Relaxed surfaces of Si2O3 (R-3c)

Miller indices refer to the conventional cell with roughly a = 4.9 Å, c = 20.8 Å. A slab's termination, or an adsorbate's site, needn't be the most stable one. Unless it was free, the lattice is the bulk crystal's, which may come from another functional.

A (01-15) slab (48 O and 32 Si atoms), relaxed in r2SCAN with the first 30 atoms held:
80
Lattice="5.043 0 0 0 20.0878 0 0 0 25.7574" pbc="T T F"
O 1.487 6.266 11.104
O 4.009 16.31 11.104
Si 0 6.9 11.283
Si 2.522 16.944 11.283
O 0.453 0.96 11.374
O 2.974 11.004 11.374
Si 2.522 5.064 11.465
Si 0 15.108 11.465
O 4.009 5.698 11.644
O 1.487 15.742 11.644
O 1.034 9.706 12.609
O 3.556 19.75 12.609
Si 0 0.296 12.788
Si 2.522 10.34 12.788
O 2.069 4.4 12.879
O 4.59 14.443 12.879
Si 0 8.503 12.969
Si 2.522 18.547 12.969
O 3.556 9.137 13.149
O 1.034 19.181 13.149
O 4.009 3.101 14.113
O 1.487 13.145 14.113
Si 2.522 3.735 14.293
Si 0 13.779 14.293
O 0.453 7.839 14.383
O 2.974 17.883 14.383
Si 0 1.899 14.474
Si 2.522 11.943 14.474
O 1.487 2.533 14.654
O 4.009 12.577 14.654
Si 1.598 5.145 7.139
Si 4.333 15.554 7.168
O 3.48 8.093 7.696
O 0.439 6.125 7.845
O 0.944 8.719 7.845
O 3.244 16.674 7.774
O 1.516 18.925 7.802
Si 0.224 19.925 8.121
Si 4.915 7.587 8.276
O 2.494 4.472 8.369
O 4.996 14.651 8.403
Si 2.722 18.051 8.48
Si 2.368 8.896 8.631
O 4.018 19.003 8.65
O 2.613 10.503 8.794
O 4.136 12.45 9.548
O 1.759 2.279 9.584
O 4.251 2.761 9.705
Si 2.787 3.523 9.682
Si 0.183 13.624 9.681
O 1.604 12.809 9.771
Si 0.34 1.573 9.859
O 4.661 7.604 9.882
Si 2.776 11.683 9.9
O 2.083 17.665 9.912
O 4.604 1.178 15.845
Si 0.255 7.16 15.858
O 2.139 11.239 15.875
Si 2.861 17.27 15.898
O 4.125 6.034 15.987
Si 2.704 5.219 16.076
Si 0.266 15.32 16.075
O 1.729 16.082 16.052
O 1.614 6.393 16.209
O 4.281 16.564 16.173
O 0.091 8.34 16.963
Si 4.889 9.947 17.126
O 1.496 19.928 17.107
Si 0.201 0.792 17.277
O 2.475 4.192 17.355
O 5.015 14.371 17.388
Si 2.394 11.256 17.481
Si 2.745 19.006 17.636
O 3.465 10.124 17.912
O 2.961 12.718 17.912
O 0.723 2.169 17.984
O 4.038 20.006 17.955
O 0.959 10.75 18.062
Si 1.812 3.289 18.589
Si 4.119 13.698 18.618

A (1 0 -1 10) slab (36 O and 24 Si atoms), relaxed in r2SCAN with the first 26 atoms held:
60
Lattice="5.043 0 0 0 16.1192 0 0 0 24.9707" pbc="T T F"
Si 0 0.499 10.497
Si 2.522 8.559 10.497
O 4.59 2.058 10.61
O 2.974 10.117 10.61
Si 0 3.616 10.723
Si 2.522 11.676 10.723
O 1.487 3.676 11.379
O 1.034 11.735 11.379
O 4.009 4.384 11.716
O 3.556 12.444 11.716
Si 2.522 4.444 12.372
Si 0 12.503 12.372
O 2.069 6.002 12.485
O 0.453 14.062 12.485
Si 2.522 7.56 12.598
Si 0 15.62 12.598
O 4.009 7.62 13.255
O 3.556 15.68 13.255
O 1.034 0.269 13.591
O 1.487 8.328 13.591
Si 2.522 0.328 14.248
Si 0 8.388 14.248
O 2.974 1.887 14.36
O 4.59 9.946 14.36
Si 2.522 3.445 14.473
Si 0 11.505 14.473
Si 5.018 11.689 7.116
Si 2.499 2.747 7.314
O 1.474 12.109 7.635
O 1.081 3.436 7.736
O 2.56 1.154 7.776
O 3.588 3.781 7.978
O 4.055 12.646 8.062
O 2.2 14.504 8.425
Si 5.02 4.321 8.546
O 0.198 5.95 8.483
Si 2.532 12.889 8.606
Si 5.016 7.566 8.78
Si 2.573 16.034 8.856
O 4.081 15.899 9.424
O 3.619 7.737 9.605
O 1.094 8.284 9.755
O 1.544 0.379 10.011
O 0.978 3.565 14.96
O 1.428 11.78 15.216
O 3.946 12.327 15.366
O 3.484 4.165 15.547
Si 4.991 4.029 16.114
Si 2.548 12.497 16.191
Si 5.033 7.175 16.365
Si 2.544 15.743 16.425
O 0.322 5.559 16.546
O 2.324 14.114 16.488
O 3.51 7.417 16.909
O 3.977 0.163 16.993
O 1.44 0.509 17.235
O 5.004 2.79 17.195
O 1.047 7.954 17.336
Si 0.023 1.197 17.657
Si 2.547 8.374 17.855

A (10-10) slab (48 O and 32 Si atoms), relaxed in r2SCAN with the first 30 atoms held:
80
Lattice="5.043 0 0 0 20.7623 0 0 0 25.3663" pbc="T T F"
O 4.009 1.73 10.892
O 1.034 12.111 10.892
Si 2.522 1.163 11.227
O 0.453 5.191 11.227
Si 2.522 9.218 11.227
Si 2.522 11.544 11.227
O 4.59 15.572 11.227
Si 2.522 19.599 11.227
O 4.009 8.651 11.563
O 1.034 19.032 11.563
O 1.487 8.651 12.347
O 3.556 19.032 12.347
O 2.069 1.73 12.683
Si 0 5.758 12.683
Si 0 8.084 12.683
O 2.974 12.111 12.683
Si 0 16.139 12.683
Si 0 18.465 12.683
O 3.556 5.191 13.019
O 1.487 15.572 13.019
O 1.034 5.191 13.803
O 4.009 15.572 13.803
Si 2.522 2.297 14.139
Si 2.522 4.624 14.139
O 4.59 8.651 14.139
Si 2.522 12.678 14.139
Si 2.522 15.005 14.139
O 0.453 19.032 14.139
O 4.009 1.73 14.475
O 1.034 12.111 14.475
Si 0.041 0.07 7.188
Si 5.031 10.658 7.266
O 3.708 19.739 7.356
O 2.769 7.415 7.637
O 1.416 9.777 7.675
Si 2.655 8.978 8.173
O 1.094 19.781 8.194
O 0.342 12.026 8.284
Si 2.55 19.167 8.256
O 4.675 1.305 8.38
O 4.014 9.74 8.442
Si 2.495 16.631 8.506
O 3.834 15.775 8.738
O 1.051 5.72 8.85
Si 2.406 6.576 8.967
O 1.309 15.852 9.26
O 3.568 5.629 9.54
Si 5.017 2.191 9.668
Si 5.005 4.807 9.713
Si 0.009 12.641 9.707
Si 4.969 15.064 9.722
O 2.227 8.216 9.798
O 3.024 18.957 9.818
O 1.493 1.864 10.17
O 3.556 12.193 10.179
O 1.487 1.649 15.187
O 3.55 11.978 15.196
O 2.019 15.647 15.548
O 2.816 5.625 15.568
Si 0.074 19.54 15.644
Si 5.034 1.201 15.659
Si 0.038 9.035 15.653
Si 0.026 11.651 15.699
O 1.475 8.213 15.827
O 3.734 18.752 16.107
Si 2.637 7.266 16.399
O 3.992 8.121 16.516
O 1.209 18.829 16.629
O 1.029 4.101 16.924
Si 2.548 17.973 16.86
O 0.368 12.537 16.986
O 4.701 1.816 17.082
Si 2.494 15.437 17.11
Si 2.388 4.864 17.194
O 3.949 14.823 17.172
O 3.627 4.065 17.692
O 2.274 6.426 17.73
O 1.335 14.865 18.011
Si 0.012 3.184 18.101
Si 5.002 13.771 18.178

A (21-34) slab (42 O and 28 Si atoms), relaxed in r2SCAN with the first 28 atoms held:
70
Lattice="7.5083 0 0 3.3872 12.9055 0 0 0 24.1667" pbc="T T F"
Si 6.436 4.223 10.076
O 3.419 9.36 10.087
Si 4.376 10.675 10.076
O 7.173 9.006 10.369
O 2.029 3.358 10.651
Si 4.826 1.689 10.944
O 5.783 3.005 10.934
Si 2.766 8.142 10.944
O 6.478 5.551 11.014
Si 2.682 2.252 11.649
Si 8.13 8.705 11.649
O 4.417 11.296 11.579
O 1.725 0.937 11.66
O 5.479 0.583 11.942
O 3.723 7.84 12.225
Si 6.52 6.171 12.517
O 7.477 7.487 12.507
Si 4.459 12.624 12.517
O 8.172 10.033 12.587
Si 6.436 0.281 13.222
O 2.724 2.873 13.152
O 3.419 5.419 13.233
Si 4.376 6.734 13.222
O 7.173 5.065 13.515
O 5.416 12.323 13.798
Si 2.766 4.201 14.09
Si 8.213 10.653 14.09
O 9.17 11.969 14.08
O 0.604 0.327 6.792
Si 1.925 1.526 7.012
Si 7.257 7.924 6.993
O 9.008 12.515 7.544
O 2.981 0.362 7.735
O 5.914 6.965 7.79
O 6.804 9.346 7.847
Si 10.564 12.545 7.82
O 8.726 7.353 7.917
Si 4.755 5.992 8.19
O 1.126 2.189 8.446
O 1.761 4.807 8.504
Si 2.276 6.332 8.525
Si 7.671 12.799 8.497
O 5.299 4.648 8.914
O 3.576 11.768 9.093
Si 1.098 3.547 9.315
Si 6.573 10.052 9.272
O 7.426 11.451 9.355
O 4.854 1.068 9.456
O 2.724 6.783 10.038
O 6.478 1.64 14.129
O 4.348 7.355 14.71
O 5.163 9.878 14.812
Si 8.104 4.876 14.852
Si 6.016 11.277 14.895
O 9.013 9.561 15.074
O 3.903 3.776 15.253
Si 6.925 2.091 15.641
O 7.44 3.617 15.663
O 8.076 6.235 15.72
Si 4.918 8.53 15.67
Si 4.447 2.431 15.977
O 0.476 1.07 16.25
Si 9.533 8.784 16.347
O 5.785 11.983 16.32
O 3.288 1.459 16.377
O 6.221 8.062 16.432
O 3.581 8.814 16.623
Si 1.945 0.499 17.174
Si 7.277 6.897 17.155
O 8.598 8.097 17.375

A (01-15) slab (24 O and 16 Si atoms), relaxed in r2SCAN with the first 15 atoms held:
40
Lattice="5.043 0 0 2.5215 10.0439 0 0 0 25.6668" pbc="T T F"
O 6.53 6.266 11.104
Si 5.043 6.9 11.283
O 0.453 0.96 11.374
Si 2.522 5.064 11.465
O 4.009 5.698 11.644
O 6.077 9.706 12.609
Si 5.043 0.296 12.788
O 2.069 4.4 12.879
Si 5.043 8.503 12.969
O 3.556 9.137 13.149
O 4.009 3.101 14.113
Si 2.522 3.735 14.293
O 5.496 7.839 14.383
Si 5.043 1.899 14.474
O 1.487 2.533 14.654
Si 1.624 5.181 7.132
O 3.478 8.095 7.695
O 5.485 6.135 7.842
O 5.982 8.729 7.851
Si 4.914 7.591 8.278
O 2.497 4.493 8.367
Si 2.368 8.906 8.623
O 5.144 0.465 8.787
O 1.702 2.33 9.59
Si 2.75 3.548 9.691
O 4.205 2.795 9.773
Si 5.339 1.634 9.901
O 4.658 7.607 9.884
O 4.601 1.189 15.849
Si 5.344 7.216 15.901
Si 2.746 5.239 16.085
O 4.178 6.057 16.053
O 1.677 6.442 16.218
O 4.033 9.905 17.094
Si 0.206 0.796 17.275
O 2.477 4.206 17.354
Si 5.265 8.965 17.639
O 6.574 9.951 17.95
O 0.721 2.176 17.985
Si 1.789 3.317 18.587

A (10-11) slab (18 O and 12 Si atoms), relaxed in r2SCAN:
30
Lattice="5.043 0 0 -2.5215 7.0722 0 0 0 26.0627" pbc="T T F"
Si 2.607 2.807 7.382
O 3.983 1.919 7.52
O 2.762 4.371 7.938
O 1.482 1.88 8.147
Si 0.037 1.187 8.495
Si 2.462 5.723 8.871
O 0.928 5.536 9.379
O -0.329 1.683 10.01
O -1.571 5.571 10.141
Si -0.076 5.096 10.587
Si 0.051 2.786 11.155
O 1.581 2.501 11.63
O 0.337 5.95 11.906
O 4.095 2.501 12.409
Si 2.586 2.061 12.835
Si -0.064 6.809 13.227
O -1.574 6.369 13.654
O 2.184 2.92 14.156
O 0.94 6.369 14.433
Si 2.47 6.084 14.907
Si 2.598 3.774 15.476
O -0.951 3.3 15.921
O 0.329 0.115 16.053
O 1.594 3.334 16.684
Si 0.06 3.147 17.192
Si -0.037 0.611 17.567
O 1.04 6.991 17.916
O -0.24 4.5 18.125
O -1.461 6.951 18.543
Si -0.085 6.063 18.68

A (10-14) slab (48 O and 32 Si atoms), relaxed in r2SCAN:
80
Lattice="9.0447 0 0 0 10.086 0 0 0 27.0872" pbc="T T F"
Si 0.144 2.466 7.42
Si 4.667 7.62 7.42
O 1.933 2.839 7.619
O 6.456 7.247 7.619
Si 3.308 2.504 8.227
O 8.649 3.9 8.177
O 4.127 6.187 8.177
Si 7.83 7.582 8.227
O 3.87 1.04 8.358
O 8.392 9.046 8.358
O 4.31 3.605 8.74
O 8.833 6.481 8.74
O 0.108 1.477 8.842
O 4.63 8.609 8.842
Si 8.798 4.929 9.38
Si 4.276 5.157 9.38
Si 8.821 0.083 9.524
Si 4.299 10.003 9.524
O 1.153 4.748 10.176
O 5.676 5.338 10.176
O 5.62 0.502 10.294
O 1.097 9.584 10.294
Si 7.056 4.947 10.923
Si 2.533 5.139 10.923
Si 7.014 0.022 10.993
Si 2.492 10.064 10.993
O 2.307 1.524 11.511
O 6.829 8.562 11.511
O 6.911 3.47 11.578
O 2.389 6.616 11.578
O 2.761 4.048 12.119
O 7.283 6.038 12.119
O 7.316 0.957 12.286
O 2.794 9.129 12.286
Si 2.577 2.559 12.75
Si 7.099 7.527 12.75
Si 7.141 2.477 12.839
Si 2.618 7.609 12.839
O 3.966 2.127 13.474
O 8.489 7.959 13.474
O 8.499 2.916 13.613
O 3.977 7.17 13.613
Si 5.325 2.566 14.248
Si 0.803 7.52 14.248
Si 0.844 2.484 14.337
Si 5.367 7.602 14.337
O 5.15 4.086 14.801
O 0.627 6 14.801
O 0.66 0.995 14.968
O 5.183 9.091 14.968
O 5.555 1.573 15.509
O 1.032 8.513 15.509
O 1.114 3.519 15.577
O 5.636 6.567 15.577
Si 5.452 5.021 16.095
Si 0.929 5.065 16.095
Si 5.41 0.096 16.164
Si 0.888 9.99 16.164
O 6.846 4.541 16.793
O 2.324 5.545 16.793
O 2.268 0.295 16.912
O 6.79 9.791 16.912
Si 3.645 4.96 17.563
Si 8.167 5.126 17.563
Si 3.667 0.114 17.707
Si 8.19 9.972 17.707
O 3.313 3.566 18.245
O 7.836 6.52 18.245
O 8.156 1.438 18.347
O 3.633 8.648 18.347
O 8.596 4.003 18.729
O 4.073 6.084 18.729
O 3.816 1.144 18.91
Si 0.113 2.539 18.86
Si 4.635 7.547 18.86
O 8.339 8.943 18.91
O 1.488 2.204 19.468
O 6.01 7.882 19.468
Si 3.277 2.577 19.668
Si 7.799 7.509 19.668

A (0001) slab (12 O and 8 Si atoms), relaxed in r2SCAN:
20
Lattice="5.043 0 0 -2.5215 4.3674 0 0 0 25.2353" pbc="T T F"
Si 0 0 6.863
O 3.552 0.319 7.45
O 1.022 1.132 7.45
O 2.991 2.916 7.45
Si 2.522 1.456 7.992
Si 2.522 1.456 10.323
O 2.069 0.001 10.889
O 4.008 1.791 10.889
O 1.488 2.575 10.889
Si 0 2.912 11.454
Si 0 2.912 13.781
O 0.453 1.455 14.346
O -1.488 3.248 14.346
O 1.035 4.032 14.346
Si 0 0 14.913
Si 0 0 17.244
O 1.5 0.324 17.785
O 4.013 1.137 17.785
O 2.052 2.907 17.785
Si 2.522 1.456 18.373
